Relaxed structures from a DFT study of Ru substituting for Co at the Σ11 (113)[1-10] symmetric tilt grain boundary in fluorite CoSi2

They can include metastable forms and reference structures, such as a clean host or a free molecule. Learned potentials proposed many of the starting structures, and made any amorphous part.

A periodic cell (Co59RuSi120), relaxed in r2SCAN with the first 26 atoms held:
180
Lattice="9.3966 6.233 0 -5.638 6.233 0 0 0 24.167" pbc="T T T"
Si -1.751 3.025 0.036
Si 1.753 2.995 0.038
Si 3.632 9.229 0.038
Si 0.128 9.258 0.036
Si -3.774 4.719 1.103
Si 3.744 4.719 1.103
Si 0.012 4.784 1.135
Si 1.891 11.017 1.135
Si -1.89 6.442 1.382
Si 5.627 6.442 1.382
Si 0.009 0.153 1.489
Si 1.889 6.386 1.489
Si 1.903 6.186 22.574
Si 3.783 12.419 22.574
Si -1.891 6.326 22.694
Si 5.626 6.326 22.694
Co -0.003 2.228 22.853
Co 1.876 8.461 22.853
Si -3.765 4.527 23.04
Si 3.752 4.527 23.04
Si -0.001 4.692 23.037
Si 1.878 10.925 23.037
Co -3.831 6.83 24.094
Co 3.687 6.83 24.094
Co 0.06 6.886 24.142
Co 7.578 6.886 24.142
Co -1.873 4.11 2.029
Co 5.644 4.111 2.031
Co 1.869 4.045 2.052
Co 3.748 10.28 2.055
Si 1.879 1.766 2.281
Si -0.003 8.034 2.281
Si 3.762 8.001 2.285
Si 7.517 8.033 2.281
Si -0.013 3.494 3.289
Si 3.766 3.492 3.272
Si 1.866 9.729 3.29
Si 5.648 9.724 3.271
Co -1.88 7.444 3.441
Co 5.645 7.442 3.446
Co -0.004 1.216 3.48
Co 1.875 7.451 3.476
Si -1.879 5.202 4.05
Si 1.876 5.195 4.042
Si 3.754 11.428 4.046
Si 5.641 5.201 4.053
Si -3.755 6.881 4.715
Si -0.012 6.891 4.725
Si 3.765 6.879 4.705
Si 7.512 6.894 4.742
Co -3.757 4.633 5.247
Co 3.757 4.633 5.246
Co -0.003 4.64 5.258
Co 1.876 10.874 5.265
Si -0.009 2.332 5.548
Si -1.886 8.559 5.529
Si 1.871 8.566 5.545
Si 5.651 8.559 5.534
Si -1.882 4.065 6.437
Si 1.877 4.059 6.424
Si 5.631 4.066 6.439
Si 3.76 10.296 6.423
Co 1.876 1.751 6.714
Co -0.022 7.992 6.734
Co 3.769 7.976 6.698
Co 7.515 8.001 6.764
Si -3.762 5.743 7.236
Si 3.746 5.737 7.24
Si 0.006 5.738 7.254
Si 7.522 5.742 7.256
Si 0.004 1.205 7.945
Si -1.896 7.423 7.946
Si 1.875 7.392 7.868
Si 5.635 7.433 7.95
Co -1.883 5.19 8.502
Co 1.883 5.164 8.517
Co 5.618 5.203 8.507
Co 3.774 11.431 8.511
Si 3.844 9.117 8.636
Si -1.88 2.9 8.738
Si 1.87 2.855 8.667
Si -0.105 9.134 8.704
Si -3.673 4.601 9.691
Si -0.072 4.629 9.682
Si 3.831 4.595 9.716
Si 1.82 10.969 9.7
Co 0.025 2.344 9.996
Co -1.955 8.509 10.005
Co 5.631 8.529 10.021
Ru 1.906 8.608 9.978
Si -0.015 0.08 10.498
Si -1.886 6.142 10.614
Si 1.853 6.242 10.559
Si 5.65 6.152 10.627
Co 1.871 3.994 10.778
Co 3.805 10.296 10.797
Si 1.863 1.554 10.971
Si 3.814 7.755 10.992
Si -0.083 7.903 10.97
Si 7.532 7.975 10.97
Co 0.048 5.625 12.041
Co 7.609 5.697 12.025
Si 0.092 3.248 12.133
Si 3.649 3.207 12.124
Co -3.803 5.613 12.086
Co 3.714 5.566 12.09
Si 5.521 9.466 12.137
Si 2.061 9.537 12.184
Si 1.873 1.474 13.237
Si 3.755 7.696 13.243
Si 0.02 7.761 13.2
Si 7.538 7.774 13.205
Si -1.869 6.043 13.495
Si 5.659 6.044 13.489
Si 1.873 6.099 13.581
Si 3.757 12.338 13.592
Co -1.881 8.371 14.135
Co 5.641 8.377 14.136
Co 0.015 2.205 14.158
Co 1.892 8.443 14.154
Si 3.764 4.449 14.378
Si -3.753 4.454 14.389
Si -0.002 4.485 14.383
Si 1.88 10.722 14.408
Si -1.882 2.761 15.378
Si 1.896 2.762 15.387
Si -0.008 8.993 15.374
Si 3.778 8.993 15.393
Co -1.881 5.039 15.559
Co 1.885 5.038 15.576
Co 5.636 5.041 15.555
Co 3.765 11.271 15.582
Si 0.005 1.058 16.148
Si 1.884 7.291 16.144
Si -1.878 7.281 16.155
Si 5.64 7.283 16.155
Si -3.75 5.591 16.845
Si -0.001 5.603 16.818
Si 3.766 5.591 16.838
Si 7.515 5.604 16.825
Co 0.002 7.852 17.348
Co 7.52 7.852 17.35
Co 1.885 1.614 17.357
Co 3.764 7.845 17.359
Si -1.883 3.926 17.646
Si 1.887 3.921 17.647
Si 5.634 3.925 17.643
Si 3.766 10.152 17.652
Si 0.003 2.193 18.524
Si -1.873 8.419 18.535
Si 1.881 8.425 18.523
Si 5.644 8.419 18.537
Co 0.003 4.502 18.818
Co 1.881 10.734 18.82
Co -3.756 4.484 18.862
Co 3.762 4.484 18.857
Si -3.765 6.74 19.345
Si 0.008 6.744 19.341
Si 3.753 6.739 19.346
Si 7.526 6.743 19.342
Si -1.87 5.055 20.047
Si 1.876 5.055 20.042
Si 5.646 5.055 20.046
Si 3.755 11.288 20.044
Co 0.001 1.07 20.596
Co -1.876 7.292 20.596
Co 1.88 7.302 20.596
Co 5.642 7.291 20.596
Si 3.765 3.348 20.829
Si -0.006 3.387 20.764
Si 1.873 9.619 20.765
Si 5.644 9.58 20.832
Si 1.952 1.624 21.77
Si -0.079 7.879 21.786
Si 3.831 7.857 21.769
Si 7.438 7.879 21.788
Co 1.85 3.908 22.083
Co -1.854 3.959 22.098
Co 5.663 3.959 22.098
Co 3.729 10.141 22.084

A periodic cell (Co59RuSi120), relaxed in r2SCAN with the first 26 atoms held:
180
Lattice="9.3966 6.233 0 -5.638 6.233 0 0 0 24.167" pbc="T T T"
Si -1.751 3.025 0.036
Si 1.753 2.995 0.038
Si 3.632 9.229 0.038
Si 0.128 9.258 0.036
Si -3.774 4.719 1.103
Si 3.744 4.719 1.103
Si 0.012 4.784 1.135
Si 1.891 11.017 1.135
Si -1.89 6.442 1.382
Si 5.627 6.442 1.382
Si 0.009 0.153 1.489
Si 1.889 6.386 1.489
Si 1.903 6.186 22.574
Si 3.783 12.419 22.574
Si -1.891 6.326 22.694
Si 5.626 6.326 22.694
Co -0.003 2.228 22.853
Co 1.876 8.461 22.853
Si -3.765 4.527 23.04
Si 3.752 4.527 23.04
Si -0.001 4.692 23.037
Si 1.878 10.925 23.037
Co -3.831 6.83 24.094
Co 3.687 6.83 24.094
Co 0.06 6.886 24.142
Co 7.578 6.886 24.142
Co -1.872 4.11 2.03
Co 5.644 4.109 2.03
Co 1.869 4.045 2.053
Co 3.749 10.278 2.053
Si 1.883 1.766 2.286
Si -0.002 8.032 2.283
Si 3.761 8 2.286
Si 7.517 8.033 2.284
Si -0.012 3.492 3.288
Si 3.768 3.488 3.27
Si 1.867 9.724 3.287
Si 5.648 9.722 3.272
Co -1.875 7.442 3.45
Co 5.643 7.443 3.448
Co -0.002 1.215 3.48
Co 1.876 7.448 3.48
Si 1.875 5.193 4.043
Si 3.758 11.427 4.045
Si -1.877 5.2 4.051
Si 5.639 5.2 4.05
Si -3.753 6.88 4.72
Si -0.007 6.892 4.74
Si 3.765 6.878 4.716
Si 7.512 6.892 4.739
Co -3.756 4.629 5.245
Co 3.756 4.627 5.241
Co -0.002 4.638 5.259
Co 1.878 10.87 5.256
Si -0.003 2.33 5.55
Si -1.874 8.555 5.543
Si 1.873 8.563 5.549
Si 5.645 8.555 5.54
Si -1.882 4.065 6.438
Si 1.879 4.054 6.424
Si 5.633 4.056 6.425
Si 3.76 10.286 6.419
Co 1.881 1.745 6.723
Co 3.759 7.977 6.715
Co -0.003 7.995 6.761
Co 7.517 7.998 6.758
Si -3.764 5.735 7.241
Si 3.746 5.734 7.232
Si 7.524 5.742 7.247
Si 0.007 5.739 7.251
Si 0.003 1.194 7.947
Si 1.885 7.418 7.935
Si 5.633 7.425 7.946
Si -1.886 7.428 7.954
Co -1.883 5.194 8.503
Co 1.882 5.173 8.502
Co 5.627 5.185 8.474
Co 3.76 11.407 8.491
Si -1.883 2.9 8.729
Si 1.892 2.859 8.67
Si -0.006 9.13 8.736
Si 3.765 9.09 8.661
Si 1.805 10.837 9.649
Si -3.678 4.602 9.692
Si -0.071 4.633 9.676
Si 3.836 4.599 9.687
Co 0.035 2.354 9.983
Co -1.901 8.522 10.015
Co 1.911 8.545 9.976
Co 5.615 8.529 9.991
Si -0.008 0.064 10.454
Si 5.617 6.178 10.55
Si 1.86 6.286 10.488
Si -1.872 6.155 10.61
Co 3.777 10.214 10.742
Co 1.881 4.014 10.764
Si 3.765 7.79 10.947
Si 0.01 7.94 10.949
Si 7.525 7.991 10.949
Si 1.876 1.558 10.951
Ru 7.572 5.62 12.023
Co 0.068 5.652 12.009
Si 3.634 3.238 12.118
Si 0.109 3.255 12.118
Co -3.807 5.598 12.057
Co 3.663 5.615 12.063
Si 1.959 9.415 12.118
Si 5.542 9.463 12.115
Si 1.862 1.48 13.217
Si 3.747 7.713 13.222
Si 0.017 7.76 13.187
Si 7.519 7.822 13.199
Si -1.872 6.045 13.465
Si 5.616 6.069 13.53
Si 1.867 6.092 13.577
Si 3.772 12.355 13.633
Co 0.01 2.226 14.15
Co -1.885 8.379 14.11
Co 5.617 8.409 14.132
Co 1.887 8.407 14.156
Si -3.766 4.472 14.379
Si -0.002 4.5 14.374
Si 3.762 4.454 14.376
Si 1.879 10.698 14.402
Si -1.892 2.769 15.375
Si 1.897 2.762 15.381
Si -0.01 8.993 15.363
Si 3.758 9.002 15.386
Co -1.884 5.051 15.539
Co 1.886 5.036 15.575
Co 5.626 5.037 15.568
Co 3.765 11.276 15.606
Si -0.003 1.065 16.14
Si -1.882 7.291 16.14
Si 5.636 7.287 16.14
Si 1.882 7.285 16.152
Si -3.746 5.594 16.844
Si -0.005 5.602 16.811
Si 3.76 5.589 16.847
Si 7.507 5.607 16.817
Co 1.882 1.616 17.35
Co -0.003 7.852 17.342
Co 7.513 7.858 17.342
Co 3.76 7.844 17.355
Si -1.885 3.933 17.638
Si 1.884 3.921 17.645
Si 5.63 3.923 17.647
Si 3.765 10.15 17.656
Si -0.001 2.193 18.52
Si -1.877 8.419 18.532
Si 1.877 8.427 18.521
Si 5.64 8.42 18.534
Co -0.001 4.504 18.814
Co 1.878 10.736 18.819
Co -3.753 4.484 18.861
Co 3.756 4.482 18.863
Si -3.767 6.741 19.34
Si 0.007 6.746 19.337
Si 3.752 6.739 19.345
Si 7.524 6.746 19.336
Si -1.871 5.055 20.046
Si 1.872 5.055 20.043
Si 5.643 5.055 20.045
Si 3.755 11.289 20.041
Co 0 1.071 20.594
Co -1.877 7.291 20.593
Co 1.879 7.304 20.593
Co 5.641 7.291 20.595
Si 3.764 3.346 20.831
Si -0.007 3.388 20.762
Si 1.872 9.62 20.764
Si 5.645 9.58 20.831
Si 1.951 1.624 21.768
Si -0.08 7.879 21.786
Si 3.83 7.857 21.769
Si 7.438 7.879 21.786
Co 1.849 3.908 22.084
Co -1.854 3.96 22.098
Co 5.663 3.96 22.098
Co 3.729 10.142 22.083

A periodic cell (Co59RuSi120), relaxed in r2SCAN with the first 26 atoms held:
180
Lattice="9.3966 6.233 0 -5.638 6.233 0 0 0 24.167" pbc="T T T"
Si -1.751 3.025 0.036
Si 1.753 2.995 0.038
Si 3.632 9.229 0.038
Si 0.128 9.258 0.036
Si -3.774 4.719 1.103
Si 3.744 4.719 1.103
Si 0.012 4.784 1.135
Si 1.891 11.017 1.135
Si -1.89 6.442 1.382
Si 5.627 6.442 1.382
Si 0.009 0.153 1.489
Si 1.889 6.386 1.489
Si 1.903 6.186 22.574
Si 3.783 12.419 22.574
Si -1.891 6.326 22.694
Si 5.626 6.326 22.694
Co -0.003 2.228 22.853
Co 1.876 8.461 22.853
Si -3.765 4.527 23.04
Si 3.752 4.527 23.04
Si -0.001 4.692 23.037
Si 1.878 10.925 23.037
Co -3.831 6.83 24.094
Co 3.687 6.83 24.094
Co 0.06 6.886 24.142
Co 7.578 6.886 24.142
Co -1.873 4.109 2.03
Co 5.644 4.109 2.031
Co 1.869 4.045 2.053
Co 3.749 10.278 2.052
Si 1.882 1.766 2.287
Si -0.001 8.032 2.284
Si 3.761 7.999 2.287
Si 7.515 8.032 2.284
Si -0.013 3.49 3.287
Si 3.768 3.489 3.272
Si 1.868 9.722 3.286
Si 5.647 9.722 3.272
Co -1.875 7.442 3.45
Co 5.642 7.442 3.45
Co -0.004 1.214 3.479
Co 1.876 7.446 3.48
Si 1.876 5.192 4.046
Si 3.758 11.426 4.043
Si -1.879 5.199 4.05
Si 5.639 5.199 4.052
Si -3.754 6.878 4.716
Si -0.006 6.89 4.74
Si 3.764 6.879 4.719
Si 7.51 6.891 4.741
Co -3.759 4.628 5.247
Co 3.758 4.628 5.247
Co -0.004 4.635 5.256
Co 1.88 10.868 5.253
Si -0.006 2.329 5.548
Si -1.876 8.554 5.542
Si 1.874 8.562 5.55
Si 5.641 8.554 5.543
Si -1.883 4.061 6.436
Si 1.878 4.051 6.421
Si 5.637 4.057 6.428
Si 3.759 10.288 6.424
Co 1.877 1.741 6.717
Co 3.756 7.977 6.722
Co -0.002 7.995 6.759
Co 7.515 7.997 6.759
Si -3.767 5.731 7.243
Si 0.007 5.737 7.246
Si 3.75 5.734 7.242
Si 7.529 5.741 7.24
Si 0.001 1.19 7.944
Si -1.887 7.417 7.936
Si 1.883 7.424 7.95
Si 5.63 7.427 7.949
Co -1.879 5.187 8.496
Co 1.878 5.17 8.495
Co 5.64 5.189 8.477
Co 3.758 11.408 8.503
Si 1.883 2.849 8.666
Si -1.884 2.898 8.732
Si -0.01 9.131 8.735
Si 3.761 9.092 8.667
Si -3.68 4.608 9.689
Si -0.076 4.612 9.675
Si 3.839 4.574 9.665
Si 1.806 10.862 9.67
Co 0.019 2.326 9.988
Co -1.907 8.483 9.993
Co 5.616 8.535 9.999
Co 1.897 8.585 9.991
Si -0.028 0.059 10.485
Si 1.849 6.29 10.464
Si -1.869 6.14 10.606
Si 5.678 6.178 10.558
Co 1.863 3.974 10.739
Co 3.762 10.248 10.763
Si 1.875 1.546 10.944
Si 3.757 7.826 10.938
Si 0.005 7.936 10.949
Si 7.518 7.953 10.954
Co 0.06 5.643 12.005
Co 7.614 5.662 12.01
Si 3.665 3.139 12.117
Si 0.116 3.252 12.117
Co -3.819 5.6 12.052
Ru 3.708 5.563 12.062
Si 1.991 9.498 12.12
Si 5.524 9.459 12.117
Si 1.868 1.462 13.22
Si 0.012 7.758 13.187
Si 3.755 7.757 13.229
Si 7.531 7.771 13.187
Si -1.868 6.024 13.46
Si 5.676 6.068 13.525
Si 1.845 6.117 13.626
Si 3.749 12.333 13.576
Co 0.012 2.203 14.137
Co -1.888 8.332 14.133
Co 5.643 8.405 14.13
Co 1.881 8.454 14.144
Si 3.755 4.421 14.406
Si -3.758 4.469 14.376
Si 0 4.48 14.381
Si 1.87 10.726 14.382
Si -1.879 2.764 15.368
Si 1.892 2.758 15.378
Si -0.016 8.994 15.366
Si 3.769 8.995 15.389
Co -1.881 5.043 15.543
Co 1.872 5.033 15.6
Co 5.634 5.039 15.57
Co 3.757 11.274 15.571
Si 0 1.06 16.136
Si 1.882 7.292 16.137
Si 5.633 7.286 16.14
Si -1.881 7.279 16.163
Si -3.754 5.587 16.834
Si -0.012 5.602 16.822
Si 3.762 5.591 16.839
Si 7.515 5.604 16.822
Co -0.001 7.854 17.345
Co 7.516 7.854 17.339
Co 1.879 1.61 17.353
Co 3.76 7.848 17.351
Si -1.886 3.927 17.637
Si 5.633 3.924 17.647
Si 3.763 10.155 17.645
Si 1.882 3.913 17.655
Si -0.001 2.192 18.52
Si -1.878 8.419 18.533
Si 1.881 8.425 18.521
Si 5.641 8.417 18.531
Co -0.005 4.5 18.82
Co 1.882 10.734 18.82
Co -3.758 4.483 18.855
Co 3.76 4.483 18.859
Si -3.767 6.739 19.343
Si 0.007 6.743 19.337
Si 3.751 6.74 19.341
Si 7.524 6.744 19.335
Si -1.875 5.054 20.046
Si 1.873 5.054 20.04
Si 5.645 5.054 20.044
Si 3.755 11.288 20.041
Co -0.001 1.07 20.593
Co -1.877 7.291 20.593
Co 1.879 7.302 20.595
Co 5.641 7.291 20.594
Si 3.764 3.347 20.83
Si -0.009 3.386 20.764
Si 1.872 9.618 20.764
Si 5.644 9.58 20.828
Si 1.951 1.624 21.767
Si -0.08 7.879 21.786
Si 3.831 7.857 21.767
Si 7.437 7.878 21.786
Co 1.85 3.908 22.083
Co -1.855 3.959 22.098
Co 5.663 3.96 22.098
Co 3.73 10.141 22.083

A slab (Co59RuSi120, net moment 0.6 μB), relaxed in r2SCAN with the first 26 atoms held:
180
Lattice="9.3966 6.233 0 -5.638 6.233 0 0 0 36.9" pbc="T T F"
Si 1.898 6.158 16.86
Si 3.777 12.391 16.86
Si -1.894 6.297 16.988
Si 5.623 6.297 16.988
Co -0.006 2.196 17.152
Co 1.874 8.429 17.152
Si -3.769 4.502 17.34
Si 3.748 4.502 17.34
Si -0.004 4.662 17.339
Si 1.875 10.895 17.339
Co -3.834 6.801 18.39
Co 3.683 6.801 18.39
Co 0.057 6.857 18.439
Co 7.574 6.857 18.439
Si -1.757 2.994 18.504
Si 1.75 2.966 18.503
Si 0.123 9.226 18.504
Si 3.63 9.199 18.503
Si -3.775 4.689 19.567
Si 3.742 4.689 19.567
Si 0.009 4.753 19.599
Si 1.889 10.986 19.599
Si -1.894 6.41 19.857
Si 5.624 6.41 19.857
Si 0.006 0.122 19.954
Si 1.886 6.355 19.954
Si -0.045 3.308 6.503
Si 1.834 9.541 6.503
Co 0.043 5.593 6.836
Co 7.56 5.593 6.836
Si 0.108 7.9 7.226
Si 7.625 7.9 7.226
Si 1.734 1.737 7.259
Si 3.613 7.97 7.259
Si -1.784 6.137 7.973
Si 5.734 6.138 7.972
Si -5.604 6.228 7.971
Si 1.913 6.227 7.971
Co -1.922 8.365 8.243
Co 5.595 8.365 8.243
Co -0.018 2.237 8.615
Co 1.861 8.47 8.615
Si -3.781 4.382 8.699
Si 3.736 4.382 8.699
Si 0.026 4.478 8.771
Si 1.906 10.711 8.771
Si -1.976 2.723 9.588
Si 1.93 2.734 9.624
Si -0.096 8.956 9.588
Si 3.81 8.967 9.624
Co -1.923 5.003 9.906
Co 1.917 5.004 9.946
Co 5.595 5.004 9.905
Co 3.797 11.237 9.946
Si -1.896 7.275 10.335
Si 5.621 7.276 10.335
Si -0.006 0.996 10.457
Si 1.873 7.229 10.457
Si -0.016 5.571 11.121
Si 7.501 5.571 11.121
Si -3.75 5.572 11.176
Si 3.768 5.572 11.176
Co 1.9 1.593 11.617
Co -0.039 7.819 11.599
Co 3.779 7.826 11.616
Co 7.478 7.819 11.599
Si -1.896 3.874 11.956
Si 1.89 3.88 11.967
Si 5.622 3.874 11.955
Si 3.769 10.113 11.966
Si -0.013 2.16 12.794
Si -1.883 8.397 12.834
Si 1.866 8.393 12.794
Si 5.634 8.397 12.834
Co -0.008 4.467 13.111
Co 1.871 10.7 13.11
Co -3.758 4.452 13.177
Co 3.759 4.452 13.177
Si -3.766 6.714 13.622
Si 0 6.715 13.613
Si 3.751 6.714 13.621
Si 7.517 6.715 13.614
Si -1.875 5.024 14.346
Si 1.865 5.026 14.339
Si 5.642 5.024 14.346
Si 3.744 11.259 14.339
Co -0.007 1.048 14.875
Co -1.88 7.261 14.885
Co 1.873 7.281 14.874
Co 5.638 7.261 14.885
Si 3.762 3.315 15.136
Si -0.011 3.357 15.059
Si 5.642 9.548 15.136
Si 1.869 9.591 15.059
Si 1.946 1.595 16.058
Si 3.825 7.828 16.057
Si -0.081 7.85 16.074
Si 7.436 7.85 16.075
Co -1.856 3.93 16.4
Co 1.845 3.88 16.38
Co 5.661 3.929 16.4
Co 3.724 10.113 16.381
Co 1.868 4.018 20.518
Co -1.873 4.083 20.505
Co 5.637 4.077 20.5
Co 3.749 10.248 20.517
Si 1.88 1.739 20.76
Si -0.011 7.999 20.758
Si 3.757 7.97 20.755
Si 7.518 8.002 20.757
Si 1.866 9.683 21.736
Si 5.646 9.696 21.744
Si -0.009 3.468 21.767
Si 3.757 3.463 21.756
Co -1.885 7.412 21.935
Co 1.872 7.408 21.946
Co 5.639 7.414 21.919
Co 0.003 1.185 21.951
Si -1.87 5.17 22.535
Si 1.878 5.156 22.515
Si 5.621 5.168 22.521
Si 3.763 11.401 22.505
Si 3.765 6.84 23.172
Si -3.758 6.862 23.232
Si -0.012 6.858 23.213
Si 7.516 6.857 23.205
Co -3.754 4.601 23.727
Co 3.742 4.595 23.749
Co 1.874 10.831 23.693
Co 0.019 4.606 23.751
Si -0.004 2.299 24.016
Si -1.9 8.523 24.03
Si 1.866 8.537 23.996
Si 5.645 8.521 24.012
Si -1.875 4.019 24.897
Si 5.647 4.016 24.887
Si 3.748 10.233 24.856
Si 1.875 4.061 24.97
Co 3.741 7.92 25.18
Co -0.006 7.972 25.222
Co 7.535 7.961 25.222
Co 1.848 1.759 25.266
Si -3.774 5.727 25.709
Si 0.033 5.725 25.721
Si 3.767 5.691 25.731
Si 7.543 5.712 25.672
Si -1.884 7.402 26.436
Si 1.865 7.406 26.354
Si 5.644 7.364 26.399
Si -0.027 1.146 26.494
Co 5.72 5.106 26.939
Co -1.825 5.161 26.928
Co 3.713 11.335 26.919
Si 3.752 9.056 27.111
Si -1.888 2.841 27.221
Si 1.832 2.851 27.222
Co 1.853 5.279 27.156
Si 0.014 9.042 27.248
Si 3.834 4.54 28.003
Si -3.698 4.581 27.999
Si 1.831 10.63 28.148
Si -0.107 4.476 28.174
Co 5.576 8.581 28.293
Co -1.922 8.557 28.399
Co -0.064 2.246 28.541
Ru 1.97 8.148 28.631
Si 0.009 0.019 28.929
Si 5.602 6.311 28.892
Si -1.902 6.299 28.956
Co 3.789 10.191 29.204
Co 1.887 3.852 29.297
Si 1.257 6.031 29.49
Si 7.371 7.95 29.551
Si 1.858 1.604 29.654
Si -0.174 8.065 29.675
Co 3.509 5.8 29.802
Si 4.043 7.987 29.94
Co -3.764 5.597 29.982
Si 3.916 3.666 30.415
Si 5.806 9.614 30.479

A slab (Co59RuSi120, net moment 1.2 μB), relaxed in r2SCAN with the first 26 atoms held:
180
Lattice="9.3966 6.233 0 -5.638 6.233 0 0 0 36.9" pbc="T T F"
Si 1.898 6.158 16.86
Si 3.777 12.391 16.86
Si -1.894 6.297 16.988
Si 5.623 6.297 16.988
Co -0.006 2.196 17.152
Co 1.874 8.429 17.152
Si -3.769 4.502 17.34
Si 3.748 4.502 17.34
Si -0.004 4.662 17.339
Si 1.875 10.895 17.339
Co -3.834 6.801 18.39
Co 3.683 6.801 18.39
Co 0.057 6.857 18.439
Co 7.574 6.857 18.439
Si -1.757 2.994 18.504
Si 1.75 2.966 18.503
Si 0.123 9.226 18.504
Si 3.63 9.199 18.503
Si -3.775 4.689 19.567
Si 3.742 4.689 19.567
Si 0.009 4.753 19.599
Si 1.889 10.986 19.599
Si -1.894 6.41 19.857
Si 5.624 6.41 19.857
Si 0.006 0.122 19.954
Si 1.886 6.355 19.954
Si -0.149 3.718 6.538
Si 1.849 9.941 6.492
Co -0.168 6.063 6.939
Co 7.298 6.092 6.852
Si 0.235 8.32 7.139
Si 1.464 1.969 7.203
Si -1.801 2.102 7.184
Si 3.46 8.21 7.245
Si -0.101 0.325 7.916
Si -2.154 5.863 7.862
Si 5.372 6.006 7.933
Si 1.866 6.546 7.924
Ru -1.942 8.204 8.079
Co 5.536 8.237 8.2
Si -3.758 4.32 8.632
Si 1.902 11.146 8.644
Co -0.169 2.651 8.748
Si 3.766 4.385 8.671
Si 0.082 4.848 8.718
Co 1.809 8.958 8.749
Si 1.931 2.814 9.585
Si 3.878 8.982 9.617
Si -2.164 2.627 9.65
Si -0.211 8.891 9.656
Co 1.985 5.16 9.841
Co 3.823 11.318 9.804
Co -1.823 4.835 9.96
Co 5.704 4.881 9.961
Si -1.919 7.157 10.308
Si 5.603 7.17 10.34
Si -0.018 1.08 10.412
Si 1.859 7.368 10.419
Si -3.725 5.564 11.123
Si 0.039 5.576 11.139
Si 7.567 5.563 11.143
Si 3.814 5.568 11.161
Co 1.898 1.616 11.557
Co -0.082 7.782 11.623
Co 3.788 7.848 11.588
Co 7.458 7.774 11.634
Si 1.914 3.924 11.909
Si 3.79 10.155 11.919
Si -1.893 3.828 12.019
Si 5.617 3.834 12.01
Si -0.013 2.141 12.795
Si -1.908 8.406 12.833
Si 1.86 8.373 12.796
Si 5.623 8.404 12.844
Co 0.019 4.443 13.101
Co 1.895 10.677 13.105
Co -3.761 4.476 13.157
Co 3.754 4.47 13.169
Si -3.764 6.732 13.591
Si -0.003 6.697 13.628
Si 3.752 6.728 13.611
Si 7.519 6.695 13.638
Si -1.868 5.025 14.343
Si 1.873 5.026 14.342
Si 5.648 5.023 14.348
Si 3.754 11.258 14.341
Co -0.002 1.044 14.873
Co -1.883 7.264 14.882
Co 1.869 7.278 14.873
Co 5.637 7.265 14.886
Si 3.759 3.32 15.132
Si -0.007 3.352 15.059
Si 1.873 9.585 15.061
Si 5.639 9.558 15.127
Si 1.947 1.594 16.06
Si 3.825 7.829 16.059
Si -0.085 7.851 16.079
Si 7.437 7.851 16.079
Co -1.856 3.931 16.393
Co 1.845 3.879 16.384
Co 5.661 3.929 16.396
Co 3.725 10.112 16.382
Co 1.869 4.015 20.517
Co -1.877 4.079 20.498
Co 5.641 4.078 20.498
Co 3.748 10.248 20.517
Si 1.878 1.737 20.759
Si -0.006 7.999 20.758
Si 3.758 7.97 20.759
Si 7.511 8 20.758
Si -0.013 3.453 21.745
Si 3.764 3.459 21.744
Si 1.866 9.687 21.745
Si 5.643 9.692 21.744
Co -0.004 1.18 21.95
Co -1.882 7.415 21.93
Co 1.876 7.414 21.95
Co 5.636 7.415 21.93
Si -1.888 5.171 22.52
Si 1.877 5.164 22.509
Si 5.629 5.171 22.52
Si 3.756 11.397 22.509
Si -3.758 6.849 23.203
Si 3.76 6.849 23.203
Si -0.007 6.862 23.22
Si 7.511 6.861 23.22
Co -3.765 4.594 23.724
Co -0.002 4.602 23.704
Co 3.752 4.593 23.724
Co 1.878 10.835 23.704
Si -0.01 2.302 24.013
Si -1.891 8.521 24.029
Si 1.869 8.535 24.013
Si 5.626 8.521 24.029
Si -1.875 4.028 24.89
Si 1.868 4.009 24.886
Si 5.643 4.028 24.89
Si 3.748 10.243 24.886
Co 1.843 1.705 25.224
Co 3.723 7.938 25.224
Co 0.012 7.976 25.238
Co 7.529 7.976 25.238
Si -3.77 5.705 25.711
Si 0.032 5.729 25.675
Si 3.747 5.705 25.711
Si 7.55 5.729 25.675
Si -1.886 7.408 26.417
Si 5.631 7.407 26.417
Si -0.024 1.167 26.505
Si 1.855 7.4 26.505
Co 1.841 5.126 26.946
Co -1.815 5.177 26.904
Co 5.702 5.177 26.904
Co 3.721 11.359 26.946
Si 1.808 2.824 27.175
Si -1.876 2.875 27.232
Si 0.003 9.108 27.232
Si 3.687 9.057 27.175
Si -3.681 4.613 28.012
Si 3.836 4.613 28.012
Si -0.068 4.551 28.167
Si 1.811 10.784 28.167
Co -1.945 8.599 28.337
Co 5.573 8.599 28.337
Co -0.043 2.299 28.575
Co 1.836 8.532 28.575
Si 0.01 0.061 28.933
Si -1.862 6.331 28.938
Si 1.89 6.294 28.933
Si 5.655 6.331 28.938
Co 1.912 3.967 29.229
Co 3.792 10.201 29.229
Si 1.911 1.695 29.649
Si 3.79 7.928 29.65
Si -0.125 8.047 29.569
Si 7.393 8.047 29.569
Co -3.762 5.688 29.964
Co 3.755 5.688 29.964
Si 3.922 3.505 30.415
Si 5.802 9.738 30.415
